Relaxed point defects in CdCN2 (R-3m)

Each is one defect in a periodic cell, named by the atoms that it adds and removes. Nearby atoms may have rearranged, and its site needn't be the most stable one. Unless it was free, the lattice is the bulk crystal's, which may come from another functional.

One N vacancy (C16Cd16N31, charge -3), loosely relaxed in r2SCAN+rVV10:
63
Lattice="7.0455 -4.0677 -4.8509 0 8.1354 -4.8509 7.0455 4.0677 4.8509" pbc="T T T"
C 3.573 6.045 -7.245
N 4.773 3.233 -6.284
N 6.79 6.576 -6.308
N 7.071 -0.148 -6.13
N 8.954 3.073 -6.068
N 10.567 6.096 -6.076
N 3.576 6.117 -6.021
Cd 5.327 -1.014 -4.855
Cd 10.542 2.068 -4.858
Cd 5.651 4.909 -4.851
Cd 10.591 8.057 -4.858
Cd 3.559 2.032 -4.836
Cd 1.849 5.102 -4.839
Cd 0.067 8.099 -4.838
Cd 3.553 8.091 -4.813
Cd 8.384 4.882 -4.475
Cd 6.89 2.175 -4.302
N 7.106 -2.073 -3.83
N 12.408 7.068 -3.8
N 3.632 4.103 -3.667
N 10.551 4.121 -3.657
N 1.798 7.103 -3.673
N 9.106 0.849 -3.565
N 5.346 7.167 -3.633
N 8.799 7.286 -3.592
N 4.608 0.611 -3.395
C 6.969 -1.803 -2.621
C 12.122 7.161 -2.593
C 9.027 0.937 -2.355
C 3.575 4.087 -2.444
C 10.612 4.068 -2.435
C 1.862 7.115 -2.428
C 5.306 7.152 -2.414
C 8.789 7.221 -2.371
C 4.946 0.873 -2.259
C 7.575 3.817 -2.208
N 1.816 0.96 -1.278
N 6.903 4.176 -1.277
N 7.106 10.149 -1.262
N 12.343 0.987 -1.229
N 10.641 4.038 -1.205
N 3.521 4.079 -1.215
N 5.269 7.124 -1.179
N 8.904 1.044 -1.131
N 5.273 1.118 -1.095
N 8.775 7.119 -1.143
Cd 1.778 3.047 -0.062
Cd 5.258 9.151 -0.051
Cd 7.073 0.092 -0.009
Cd 8.939 3.035 0.027
Cd 5.242 3.09 0.016
Cd 7.02 6.16 -0.015
N 7.077 2.153 1.137
N 8.693 5.071 1.123
N 7.062 8.215 1.126
N 10.626 1.894 1.228
N 3.49 2.001 1.169
N 5.3 5.127 1.167
C 3.505 2.021 2.406
C 7.095 2.086 2.368
C 8.773 5.045 2.353
C 5.299 5.091 2.4
C 7.066 8.099 2.36

One N vacancy (C16Cd16N31, charge +1), loosely relaxed in r2SCAN+rVV10:
63
Lattice="7.0455 -4.0677 -4.8509 0 8.1354 -4.8509 7.0455 4.0677 4.8509" pbc="T T T"
Cd 7.046 4.071 -9.69
C 7.046 0.009 -7.258
C 3.531 6.096 -7.257
C 10.561 6.097 -7.257
C 5.319 3.07 -7.221
C 8.773 3.068 -7.222
C 7.044 6.061 -7.215
N 7.045 -0.034 -6.028
N 5.331 3.075 -5.985
N 8.759 3.072 -5.986
N 7.043 6.041 -5.978
N 3.504 6.11 -6.027
N 10.584 6.109 -6.026
Cd 5.299 -1.03 -4.829
Cd 8.794 -1.03 -4.828
Cd 3.521 2.032 -4.834
Cd 7.047 2 -4.832
Cd 10.57 2.034 -4.834
Cd 1.762 5.104 -4.834
Cd 5.261 5.1 -4.823
Cd 8.829 5.097 -4.821
Cd 12.327 5.103 -4.835
Cd 3.508 8.129 -4.833
Cd 7.045 8.136 -4.837
Cd 10.583 8.127 -4.835
N 7.045 -2.041 -3.591
N 5.298 1.04 -3.637
N 8.796 1.039 -3.637
N 3.548 4.073 -3.637
N 10.548 4.071 -3.634
N 1.752 7.127 -3.599
N 5.298 7.106 -3.635
N 8.795 7.107 -3.634
N 12.341 7.128 -3.598
C 7.051 4.08 -2.949
C 5.294 1.035 -2.407
C 8.799 1.035 -2.406
C 3.543 4.066 -2.406
C 10.551 4.064 -2.404
C 5.297 7.106 -2.405
C 8.794 7.108 -2.403
N 7.045 4.062 -1.767
N 1.759 1.012 -1.223
N 5.289 1.03 -1.176
N 8.802 1.029 -1.176
N 12.33 1.012 -1.222
N 3.537 4.06 -1.176
N 10.555 4.059 -1.173
N 5.295 7.107 -1.174
N 8.795 7.109 -1.172
N 7.044 10.166 -1.227
Cd 5.262 3.04 0.013
Cd 8.829 3.041 0.01
Cd 7.045 6.127 0.017
N 3.493 2.017 1.215
N 10.602 2.015 1.215
N 7.047 2.096 1.16
N 5.333 5.061 1.165
N 8.759 5.061 1.164
N 7.046 8.187 1.214
C 7.045 2.07 2.397
C 5.315 5.068 2.401
C 8.776 5.067 2.4

One N vacancy (C16Cd16N31, charge -1), loosely relaxed in r2SCAN+rVV10:
63
Lattice="7.0455 -4.0677 -4.8509 0 8.1354 -4.8509 7.0455 4.0677 4.8509" pbc="T T T"
C 10.504 6.061 -7.285
C 7.035 0.136 -7.222
C 3.638 6.03 -7.233
N 5.002 2.893 -6.208
N 8.993 2.958 -6.16
N 10.524 6.072 -6.066
N 7.088 6.283 -6.142
N 7.044 0.189 -5.994
N 3.685 6.007 -6.006
Cd 8.775 -0.952 -4.857
Cd 12.262 5.084 -4.88
Cd 3.563 8.074 -4.865
Cd 10.537 8.083 -4.888
Cd 7.053 -4.058 -4.846
Cd 5.324 -0.974 -4.841
Cd 6.986 2.338 -4.793
Cd 5.502 4.88 -4.8
Cd 1.816 5.107 -4.837
Cd 7.047 8.137 -4.846
Cd 8.43 4.873 -4.538
N 1.777 7.145 -3.757
N 12.336 7.124 -3.787
N 7.066 -2.022 -3.742
N 5.259 1.068 -3.638
N 8.762 1.104 -3.631
N 3.553 4.034 -3.64
N 10.5 4.08 -3.644
N 5.335 7.025 -3.633
N 8.794 7.079 -3.637
C 12.179 7.035 -2.563
C 7.082 -1.924 -2.504
C 1.877 7.083 -2.519
C 5.256 1.029 -2.411
C 8.799 1.071 -2.407
C 3.528 4.035 -2.413
C 10.559 4.025 -2.416
C 5.33 7.078 -2.409
C 8.775 7.153 -2.412
C 7.595 4.458 -2.065
N 1.773 1.032 -1.265
N 6.887 3.913 -1.296
N 5.262 0.995 -1.18
N 8.823 1.043 -1.173
N 12.333 1.048 -1.227
N 3.51 4.041 -1.181
N 10.588 3.98 -1.187
N 5.323 7.119 -1.176
N 8.749 7.193 -1.181
N 7.064 10.153 -1.218
Cd 3.532 6.099 0.003
Cd 10.496 6.065 -0.011
Cd 5.197 2.994 0.062
Cd 8.87 2.982 0.075
Cd 7.029 6.201 0.071
N 8.735 5.043 1.127
N 3.431 1.98 1.176
N 7.036 2.033 1.174
N 10.641 1.984 1.236
N 5.289 5.075 1.165
N 7.028 8.223 1.247
C 7.052 2.024 2.41
C 5.288 5.097 2.402
C 8.776 5.073 2.368

One N vacancy (C16Cd16N31, charge -2, atomic moments summing to 0.6 μB), relaxed in r2SCAN+rVV10:
63
Lattice="7.0455 -4.0677 -4.8509 0 8.1354 -4.8509 7.0455 4.0677 4.8509" pbc="T T T"
C 7.049 0.091 -7.255
C 10.523 6.077 -7.275
C 3.599 6.067 -7.241
N 5.001 2.973 -6.197
N 6.822 6.426 -6.234
N 8.932 2.919 -6.124
N 10.518 6.068 -6.055
N 7.042 0.125 -6.029
N 3.611 6.034 -6.015
Cd 0.03 8.11 -4.852
Cd 10.564 8.078 -4.852
Cd 5.342 -1.005 -4.842
Cd 5.613 4.909 -4.787
Cd 1.832 5.091 -4.84
Cd 3.547 8.08 -4.845
Cd 7 2.295 -4.669
Cd 8.444 4.881 -4.378
N 7.095 -2.052 -3.797
N 12.358 7.098 -3.78
N 3.635 4.077 -3.655
N 1.781 7.122 -3.726
N 5.185 1.006 -3.606
N 8.849 1.008 -3.634
N 10.581 4.061 -3.632
N 5.326 7.088 -3.638
N 8.77 7.3 -3.583
C 6.97 -1.869 -2.571
C 12.19 7.058 -2.55
C 1.847 7.053 -2.485
C 5.186 1.021 -2.379
C 8.881 0.985 -2.411
C 12.318 1.021 -2.432
C 10.647 4.019 -2.408
C 3.559 4.054 -2.43
C 5.306 7.121 -2.413
C 8.762 7.241 -2.361
C 7.577 3.829 -2.051
N 1.771 0.982 -1.277
N 6.717 4.23 -1.318
N 7.075 10.131 -1.27
N 8.873 0.985 -1.178
N 12.327 1 -1.209
N 3.485 4.037 -1.201
N 10.663 4.004 -1.179
N 5.283 7.146 -1.181
N 5.223 1.055 -1.148
N 8.759 7.133 -1.131
Cd 7.04 0.047 -0.013
Cd 8.906 2.996 -0.025
Cd 1.748 3.069 -0.034
Cd 5.207 3.053 0.04
Cd 3.518 6.103 -0.009
Cd 10.529 6.08 -0.004
Cd 7.008 6.159 0.038
Cd 5.243 9.156 -0.044
N 7.063 2.132 1.125
N 8.754 5.035 1.115
N 3.475 2.006 1.186
N 10.644 2.018 1.226
N 5.271 5.105 1.185
N 7.06 8.202 1.211
C 7.072 2.064 2.359
C 8.787 5.04 2.352

One Cd vacancy (C16Cd15N32, charge -2), loosely relaxed in r2SCAN+rVV10:
63
Lattice="7.0455 -4.0677 -4.8509 0 8.1354 -4.8509 7.0455 4.0677 4.8509" pbc="T T T"
N 7.048 0.018 -6.054
N 3.536 6.092 -6.053
N 10.557 6.093 -6.054
N 5.3 3.058 -6
N 8.793 3.062 -5.998
N 7.048 6.089 -5.998
Cd 5.312 -1.055 -4.857
Cd 7.049 2.038 -4.86
Cd 1.744 5.122 -4.851
Cd 5.287 5.085 -4.859
Cd 8.809 5.082 -4.858
Cd 12.352 5.126 -4.849
N 5.284 1.016 -3.661
N 8.813 1.018 -3.658
N 3.522 4.066 -3.66
N 7.049 4.07 -3.657
N 10.575 4.071 -3.657
N 5.29 7.131 -3.659
N 8.811 7.131 -3.658
N 7.049 -1.806 -3.59
N 1.952 7.007 -3.59
N 12.149 7.009 -3.593
C 1.846 1.064 -2.474
C 12.249 1.065 -2.472
C 7.049 10.069 -2.477
C 7.049 -1.931 -2.386
C 5.285 1.015 -2.432
C 8.811 1.015 -2.429
C 3.521 4.067 -2.431
C 7.049 4.068 -2.43
C 10.575 4.07 -2.427
C 1.845 7.071 -2.385
C 5.286 7.124 -2.43
C 8.812 7.123 -2.429
C 12.251 7.07 -2.388
N 1.945 1.122 -1.268
N 12.146 1.125 -1.266
N 7.048 9.936 -1.273
N 5.284 1.011 -1.202
N 8.809 1.009 -1.199
N 3.517 4.068 -1.202
N 7.049 4.067 -1.203
N 10.577 4.069 -1.198
N 5.282 7.119 -1.201
N 8.814 7.117 -1.2
Cd 3.476 0.004 -0.003
Cd 7.048 0.005 -0.005
Cd 10.62 0.002 -0.009
Cd 1.74 3.013 0
Cd 5.286 3.054 0.006
Cd 8.81 3.054 -0.001
Cd 3.523 6.099 0.001
Cd 7.046 6.095 0.007
Cd 10.571 6.096 -0.003
N 7.049 2.054 1.136
N 5.298 5.079 1.14
N 8.799 5.077 1.138
N 3.539 2.044 1.193
N 10.559 2.042 1.193
N 7.048 8.12 1.193
C 3.525 2.035 2.421
C 10.571 2.033 2.421
C 7.048 8.137 2.42

One C vacancy (C15Cd16N32, charge -4), loosely relaxed in r2SCAN+rVV10:
63
Lattice="7.0455 -4.0677 -4.8509 0 8.1354 -4.8509 7.0455 4.0677 4.8509" pbc="T T T"
N 5.043 2.896 -6.178
N 9.048 2.895 -6.178
N 7.044 6.403 -6.19
N 7.046 0.125 -6.053
N 3.624 6.034 -6.053
N 10.466 6.033 -6.053
Cd 5.279 -1.001 -4.853
Cd 3.523 2.034 -4.852
Cd 7.046 2.157 -4.784
Cd 5.377 5.035 -4.804
Cd 8.716 5.036 -4.803
N 7.047 4.082 -3.965
N 7.047 -2.016 -3.771
N 1.777 7.11 -3.761
N 12.316 7.11 -3.761
N 5.284 0.954 -3.654
N 8.809 0.955 -3.654
N 3.461 4.101 -3.653
N 10.632 4.102 -3.652
N 5.224 7.165 -3.652
N 8.87 7.164 -3.651
C 7.046 -1.838 -2.542
C 1.921 7.019 -2.532
C 12.171 7.019 -2.532
C 3.523 -2.033 -2.426
C 5.247 0.954 -2.428
C 8.844 0.954 -2.428
C 0.001 4.068 -2.426
C 3.451 4.068 -2.427
C 10.641 4.069 -2.426
C 5.248 7.182 -2.426
C 8.845 7.182 -2.425
C 1.921 1.117 -2.321
C 12.172 1.118 -2.321
C 7.047 9.974 -2.311
N 5.222 0.972 -1.202
N 8.867 0.972 -1.201
N 3.46 4.034 -1.201
N 10.631 4.036 -1.2
N 5.283 7.182 -1.2
N 8.808 7.182 -1.199
N 1.776 1.026 -1.092
N 12.315 1.027 -1.092
N 7.045 10.152 -1.082
N 7.046 4.054 -0.89
Cd 7.046 5.98 -0.069
Cd 0.001 0.001 -0.001
Cd 3.533 0.001 -0.001
Cd 7.046 0 -0.001
Cd 10.559 0 -0.001
Cd 1.768 3.067 -0.002
Cd 5.375 3.1 -0.049
Cd 8.717 3.101 -0.049
Cd 3.524 6.102 -0.001
Cd 5.278 9.137 0.001
Cd 8.813 9.137 0
N 3.625 2.103 1.2
N 10.468 2.103 1.2
N 7.046 8.011 1.201
N 7.048 1.734 1.336
N 5.045 5.242 1.324
N 9.049 5.24 1.325
C 3.523 2.034 2.424

One C vacancy (C15Cd16N32, charge -3, atomic moments summing to 0.7 μB), loosely relaxed in r2SCAN+rVV10:
63
Lattice="7.0455 -4.0677 -4.8509 0 8.1354 -4.8509 7.0455 4.0677 4.8509" pbc="T T T"
N 5.155 2.972 -6.121
N 8.935 2.97 -6.12
N 7.044 6.254 -6.123
N 7.045 0.102 -6.05
N 3.607 6.047 -6.049
N 10.484 6.047 -6.049
Cd 3.524 2.034 -4.853
Cd 1.758 5.087 -4.849
Cd 7.046 2.136 -4.696
Cd 5.375 5.038 -4.703
Cd 8.718 5.037 -4.703
N 7.05 4.086 -3.796
N 7.045 -2.048 -3.72
N 5.253 0.948 -3.652
N 8.84 0.949 -3.65
N 3.45 4.081 -3.656
N 10.645 4.082 -3.652
N 1.753 7.129 -3.718
N 12.339 7.129 -3.718
N 5.234 7.185 -3.657
N 8.862 7.185 -3.655
C 7.045 -1.949 -2.484
C 1.834 7.076 -2.482
C 12.257 7.077 -2.482
C 3.524 -2.034 -2.426
C 5.237 0.943 -2.425
C 8.854 0.944 -2.423
C 1.836 1.06 -2.37
C 12.257 1.06 -2.37
C 0 4.069 -2.427
C 3.441 4.067 -2.429
C 10.651 4.069 -2.425
C 5.239 7.193 -2.43
C 8.855 7.194 -2.429
C 7.047 10.084 -2.369
N 5.23 0.952 -1.199
N 8.859 0.952 -1.197
N 3.448 4.054 -1.203
N 10.643 4.055 -1.199
N 5.253 7.188 -1.204
N 8.839 7.189 -1.202
N 1.754 1.007 -1.134
N 12.338 1.008 -1.134
N 7.043 4.05 -1.055
N 7.046 10.182 -1.133
Cd 7.045 6 -0.155
Cd 5.372 3.099 -0.149
Cd 8.718 3.099 -0.15
Cd 3.516 0.001 -0.001
Cd 7.046 0.001 -0.002
Cd 10.577 0.002 -0.003
Cd 1.758 3.05 -0.003
Cd 12.334 3.048 -0.004
Cd 3.523 6.102 -0.002
Cd 5.29 9.154 0.001
N 3.608 2.089 1.197
N 10.486 2.088 1.197
N 7.046 8.037 1.197
N 7.048 1.88 1.27
N 5.156 5.166 1.268
N 8.938 5.165 1.268
C 3.523 2.034 2.425
Cd 7.045 4.069 4.849

One interstitial N atom (C16Cd16N33, charge +1), loosely relaxed in r2SCAN+rVV10:
65
Lattice="7.0455 -4.0677 -4.8509 0 8.1354 -4.8509 7.0455 4.0677 4.8509" pbc="T T T"
C 5.327 3.064 -7.239
C 7.056 6.058 -7.228
N 7.073 -0.087 -6.072
N 8.84 3.023 -6.089
N 10.614 6.116 -6.068
N 3.392 6.179 -6.11
N 5.37 3.078 -6.003
N 7.043 5.995 -5.991
Cd 5.067 5.194 -5.059
Cd 7.095 1.91 -4.989
Cd 8.917 5.095 -4.961
Cd 3.548 2.049 -4.855
Cd 7.055 8.114 -4.852
Cd 5.306 -1.009 -4.836
Cd 10.57 8.121 -4.837
N 8.816 1.004 -3.689
N 5.34 1.053 -3.674
N 3.375 4.099 -3.687
N 10.57 4.079 -3.681
N 1.76 7.14 -3.697
N 8.811 7.069 -3.681
N 5.242 7.158 -3.673
N 7.064 -2.013 -3.601
N 12.33 7.124 -3.614
N 7.522 3.772 -3.532
N 6.299 4.339 -3.322
C 8.812 0.982 -2.453
C 3.474 4.08 -2.463
C 1.78 7.113 -2.47
C 1.777 1.049 -2.404
C 5.329 1.033 -2.441
C 12.312 1.027 -2.381
C 10.598 4.083 -2.447
C 5.274 7.127 -2.442
C 8.802 7.078 -2.447
C 7.034 10.158 -2.431
C 7.048 4.052 -2.226
N 1.748 1.033 -1.171
N 5.315 1.018 -1.211
N 8.812 0.964 -1.228
N 3.585 4.056 -1.234
N 10.628 4.082 -1.221
N 5.312 7.094 -1.213
N 8.794 7.088 -1.219
N 7.01 10.182 -1.199
N 12.324 1.014 -1.148
N 7.173 4.046 -0.998
Cd 14.085 0.005 -0.005
Cd 3.514 0.051 -0.03
Cd 1.8 3.043 -0.011
Cd 8.884 3.023 0.024
Cd 5.307 3.066 0.031
Cd 3.546 6.091 -0.015
Cd 5.282 9.165 -0.013
Cd 8.729 9.159 -0.047
Cd 7.053 6.095 0.058
N 10.577 2.048 1.141
N 7.056 2.003 1.193
N 3.55 2.056 1.178
N 5.257 5.107 1.242
N 8.852 5.12 1.222
N 6.997 8.132 1.177
C 3.557 2.051 2.404
C 10.508 2.08 2.366
C 7.034 8.093 2.402

One interstitial N atom (C16Cd16N33, charge +3), loosely relaxed in r2SCAN+rVV10:
65
Lattice="7.0455 -4.0677 -4.8509 0 8.1354 -4.8509 7.0455 4.0677 4.8509" pbc="T T T"
N 7.062 -0.09 -6.05
N 5.203 2.918 -6.131
N 8.829 2.962 -6.088
N 7.02 6.149 -6.06
N 10.544 6.095 -6.056
N 3.437 6.178 -6.076
Cd 7.027 1.937 -5.05
Cd 5.132 5.124 -5.077
Cd 5.292 -1.018 -4.85
Cd 8.847 5.115 -4.938
N 6.948 4.077 -4.221
N 7.06 -2.013 -3.67
N 5.327 1.066 -3.676
N 8.758 1.103 -3.672
N 3.511 4.128 -3.701
N 10.495 4.104 -3.656
N 5.282 7.111 -3.658
N 12.316 7.142 -3.732
N 1.755 7.162 -3.692
N 8.771 7.119 -3.635
N 6.575 4.02 -3.035
C 3.56 4.092 -2.469
C 1.764 7.09 -2.468
C 12.283 7.056 -2.508
C 7.042 -2.009 -2.444
C 10.53 -2.034 -2.433
C 12.312 1.039 -2.408
C 1.803 1.059 -2.357
C 5.319 1.066 -2.443
C 8.768 1.059 -2.439
C 10.52 4.061 -2.421
C 14.08 4.082 -2.424
C 5.302 7.088 -2.428
C 8.766 7.1 -2.406
C 7.037 10.163 -2.416
C 7.136 4.081 -1.905
N 8.78 1.017 -1.209
N 12.319 0.987 -1.182
N 5.302 1.064 -1.212
N 10.554 4.021 -1.192
N 3.596 4.052 -1.238
N 5.321 7.062 -1.194
N 8.769 7.082 -1.172
N 7.021 10.166 -1.188
N 1.758 1.009 -1.129
N 7.18 4.145 -0.714
Cd 3.546 0.028 0.007
Cd 7.028 0.011 0.006
Cd 10.535 -0.021 -0.033
Cd 1.799 3.084 0.001
Cd 3.523 6.109 -0.021
Cd 10.563 6.102 0
Cd 5.238 9.143 -0.041
Cd 8.787 9.176 -0.018
Cd 5.223 3.041 0.122
Cd 8.925 2.997 0.181
Cd 7.059 6.233 0.181
N 3.482 2.041 1.191
N 7.047 2.017 1.202
N 10.658 1.976 1.182
N 5.25 5.156 1.211
N 7.007 8.254 1.205
N 8.889 5.167 1.268
C 10.572 2.044 2.404
Cd 7.037 4.078 4.831

One interstitial N atom (C16Cd16N33, charge -1), loosely relaxed in r2SCAN+rVV10:
65
Lattice="7.0455 -4.0677 -4.8509 0 8.1354 -4.8509 7.0455 4.0677 4.8509" pbc="T T T"
C 8.827 3.048 -7.167
N 7.044 0.083 -6.102
N 5.276 3.08 -6.078
N 6.957 6.192 -6.078
N 10.642 6.19 -6.076
N 3.46 6.146 -6.022
N 8.796 3.227 -5.889
Cd 5.302 -0.968 -4.885
Cd 8.808 -0.935 -4.893
Cd 7.096 2.113 -4.895
Cd 10.51 2.108 -4.901
Cd 5.249 5.119 -4.865
Cd 8.797 5.19 -4.945
Cd 7.058 -3.985 -4.834
N 7.026 -1.858 -3.681
N 5.367 1.058 -3.67
N 3.633 3.897 -3.69
N 8.805 7.141 -3.713
N 5.279 7.163 -3.688
N 12.333 7.152 -3.685
N 8.803 1.039 -3.618
N 7.001 4.16 -3.641
N 10.603 4.156 -3.643
N 1.766 7.816 -3.519
N 1.867 6.172 -3.187
C 6.988 -1.894 -2.456
C 3.578 4.018 -2.472
C 8.805 7.087 -2.487
C 12.331 7.149 -2.455
C 5.276 7.155 -2.458
C 3.504 -1.997 -2.401
C 8.805 1.038 -2.396
C 5.307 1.06 -2.445
C 12.31 1.064 -2.443
C 7.016 4.103 -2.422
C 10.596 4.098 -2.424
N 1.761 1.14 -1.263
N 8.806 7.033 -1.259
N 8.807 1.039 -1.161
N 5.254 1.064 -1.214
N 12.363 1.055 -1.212
N 7.043 4.045 -1.187
N 10.576 4.037 -1.189
N 3.528 4.146 -1.249
N 5.284 7.149 -1.23
N 7.104 10.206 -1.168
Cd 8.805 8.982 -0.088
Cd 3.512 0.094 0.013
Cd 7.014 0.052 -0.013
Cd 10.601 0.052 -0.011
Cd 5.276 3.114 -0.033
Cd 8.808 3.051 0.002
Cd 10.605 6.043 -0.041
Cd 7.005 6.058 -0.036
Cd 5.3 9.185 -0.022
N 8.803 5.074 1.135
N 7.029 2.068 1.223
N 10.59 2.067 1.22
N 3.555 2.225 1.173
N 5.206 5.142 1.183
N 6.943 8.001 1.154
C 3.58 2.18 2.397
C 8.805 5.144 2.366
C 6.997 8.108 2.375
C 7.065 2.068 2.452

One interstitial N atom (C16Cd16N33, charge -3), relaxed in r2SCAN+rVV10:
65
Lattice="7.0455 -4.0677 -4.8509 0 8.1354 -4.8509 7.0455 4.0677 4.8509" pbc="T T T"
C 5.277 3.167 -7.134
N 8.78 3.038 -6.089
N 3.589 6.201 -6.067
N 7 6.189 -6.055
N 7.123 0.022 -6.009
N 10.782 6.136 -6.006
N 5.274 3.091 -5.898
Cd 8.953 5.188 -5.228
Cd 10.534 2.067 -4.889
Cd 7.067 2.081 -4.833
Cd 5.283 5.135 -4.808
Cd 8.832 -1.037 -4.675
Cd 12.332 5.139 -4.734
N 6.91 -2.039 -3.659
N 5.271 1.057 -3.696
N 8.794 1.096 -3.654
N 3.417 4.142 -3.69
N 1.709 7.027 -3.693
N 8.893 6.989 -3.704
N 5.283 7.11 -3.655
N 7.103 4.132 -3.644
N 10.564 4.051 -3.632
N 12.327 7.292 -3.495
C 5.29 1.003 -2.464
C 3.455 4.107 -2.464
C 8.85 7.023 -2.488
C 1.72 7.058 -2.477
C 3.636 -1.983 -2.447
C 6.946 -1.991 -2.435
C 8.846 1.069 -2.421
C 0.041 4.054 -2.394
C 7.067 4.076 -2.42
C 10.511 4.061 -2.407
C 5.282 7.093 -2.425
C 6.616 10.145 -2.425
N 12.338 1.127 -1.275
N 8.802 7.077 -1.251
N 5.308 0.961 -1.242
N 8.889 1.036 -1.201
N 1.695 1.055 -1.198
N 7.031 4.029 -1.184
N 3.497 4.076 -1.229
N 10.466 4.077 -1.173
N 5.281 7.078 -1.201
N 6.859 10.21 -1.094
Cd 8.699 9.24 -0.377
Cd 10.631 -0.03 -0.074
Cd 5.23 3.026 -0.096
Cd 12.323 3.113 -0.077
Cd 7.059 6.115 -0.035
Cd 10.522 6.133 0.009
Cd 3.501 0.103 0.103
Cd 7.081 0.107 0.127
Cd 8.748 2.994 0.188
N 5.262 5.199 1.121
N 10.712 2.034 1.179
N 8.8 5.137 1.198
N 7.042 8.095 1.235
N 3.108 1.831 1.423
N 7.592 1.726 1.548
N 5.339 2.193 1.886
C 5.277 5.195 2.347
C 4.034 2.042 2.378
C 8.765 5.133 2.432
Cd 6.992 4.047 4.787

One interstitial N atom (C16Cd16N33, charge -2, atomic moments summing to 0.7 μB), loosely relaxed in r2SCAN+rVV10:
65
Lattice="7.0455 -4.0677 -4.8509 0 8.1354 -4.8509 7.0455 4.0677 4.8509" pbc="T T T"
C 5.264 3.143 -7.149
N 8.788 3.037 -6.096
N 3.569 6.16 -6.077
N 7.012 6.181 -6.059
N 7.089 0.027 -6.025
N 10.739 6.118 -6.033
N 5.276 3.084 -5.912
Cd 8.9 5.154 -5.131
Cd 10.536 2.048 -4.89
Cd 3.483 2.078 -4.826
Cd 7.06 2.074 -4.828
Cd 5.276 5.145 -4.817
Cd 3.487 8.171 -4.763
Cd 8.81 -1.016 -4.73
Cd 12.316 5.104 -4.726
N 6.954 -2.041 -3.666
N 5.268 1.058 -3.656
N 8.797 1.082 -3.654
N 3.443 4.141 -3.665
N 7.11 4.148 -3.661
N 1.702 7.041 -3.701
N 8.892 7.006 -3.708
N 5.268 7.131 -3.652
N 10.553 4.061 -3.633
N 12.304 7.252 -3.514
C 3.628 -2.004 -2.456
C 8.853 7.034 -2.49
C 1.721 7.064 -2.482
C 6.974 -1.996 -2.439
C 5.253 1.014 -2.426
C 1.763 1.063 -2.384
C 8.843 1.053 -2.421
C 0.032 4.064 -2.409
C 3.474 4.081 -2.442
C 7.095 4.101 -2.437
C 10.519 4.07 -2.405
C 5.271 7.1 -2.42
N 12.332 1.106 -1.277
N 8.81 7.085 -1.255
N 1.752 1.044 -1.158
N 5.244 0.985 -1.198
N 8.878 1.023 -1.2
N 3.509 4.029 -1.203
N 7.078 4.06 -1.201
N 10.494 4.084 -1.173
N 5.278 7.07 -1.197
N 6.81 10.196 -1.119
Cd 8.666 9.254 -0.399
Cd 10.618 -0.018 -0.057
Cd 5.316 3.082 -0.145
Cd 12.334 3.106 -0.055
Cd 7.077 6.128 -0.023
Cd 7.072 0.112 0.116
Cd 8.785 3.017 0.172
N 5.281 5.202 1.118
N 10.715 2.029 1.17
N 8.816 5.143 1.236
N 7.057 8.108 1.218
N 3.091 1.841 1.49
N 7.568 1.767 1.516
N 5.312 2.218 1.847
C 5.284 5.186 2.345
C 6.598 2.023 2.389
C 4.067 2.057 2.384
Cd 6.984 4.041 4.782

One interstitial Cd atom (C16Cd17N32, charge +2), loosely relaxed in r2SCAN+rVV10:
65
Lattice="7.0455 -4.0677 -4.8509 0 8.1354 -4.8509 7.0455 4.0677 4.8509" pbc="T T T"
Cd 8.801 5.071 -8.428
C 5.329 3.074 -7.31
N 6.945 0.039 -6.092
N 5.314 3.063 -6.085
N 3.504 5.979 -6.099
N 8.806 3.003 -5.961
N 7.004 6.127 -5.962
N 10.61 6.128 -5.962
Cd 7.01 2.063 -4.821
Cd 10.606 2.06 -4.819
Cd 5.285 5.042 -4.82
Cd 12.331 5.043 -4.819
Cd 7.087 8.153 -4.813
Cd 10.532 8.158 -4.813
Cd 8.809 5.092 -4.717
N 5.274 1.039 -3.7
N 8.807 1.028 -3.687
N 3.533 4.043 -3.693
N 5.272 7.128 -3.69
N 12.359 7.135 -3.693
N 6.929 -1.916 -3.573
N 7.049 4.074 -3.63
N 10.574 4.077 -3.63
N 1.781 6.949 -3.572
N 8.811 7.124 -3.625
C 8.805 0.987 -2.454
C 5.316 1.064 -2.478
C 12.296 1.064 -2.48
C 3.575 4.07 -2.47
C 14.038 4.074 -2.473
C 5.248 7.139 -2.457
C 7.065 10.113 -2.479
C 10.549 10.113 -2.479
C 7.071 4.083 -2.401
C 10.547 4.086 -2.401
C 8.809 7.087 -2.397
C 10.688 -1.951 -2.33
C 6.931 -1.941 -2.329
C 1.762 1.012 -2.325
C 1.771 6.968 -2.327
N 8.804 0.979 -1.229
N 5.363 1.086 -1.246
N 12.245 1.089 -1.248
N 3.616 4.101 -1.239
N 7.093 4.092 -1.174
N 10.519 4.094 -1.174
N 8.806 7.05 -1.169
N 5.254 7.134 -1.232
N 7.064 10.049 -1.248
N 1.757 1.006 -1.073
Cd 3.77 -0.164 -0.305
Cd 1.758 3.345 -0.282
Cd 8.809 3.044 -0.024
Cd 5.327 3.082 -0.038
Cd 12.282 3.077 -0.037
Cd 7.04 6.104 -0.026
Cd 10.572 6.106 -0.026
Cd 8.811 9.086 -0.036
N 5.299 5.103 1.149
N 7.062 2.043 1.15
N 10.552 2.044 1.15
N 7.04 8.114 1.156
N 3.649 2.131 1.278
N 8.812 5.087 1.312
Cd 6.799 3.919 4.531
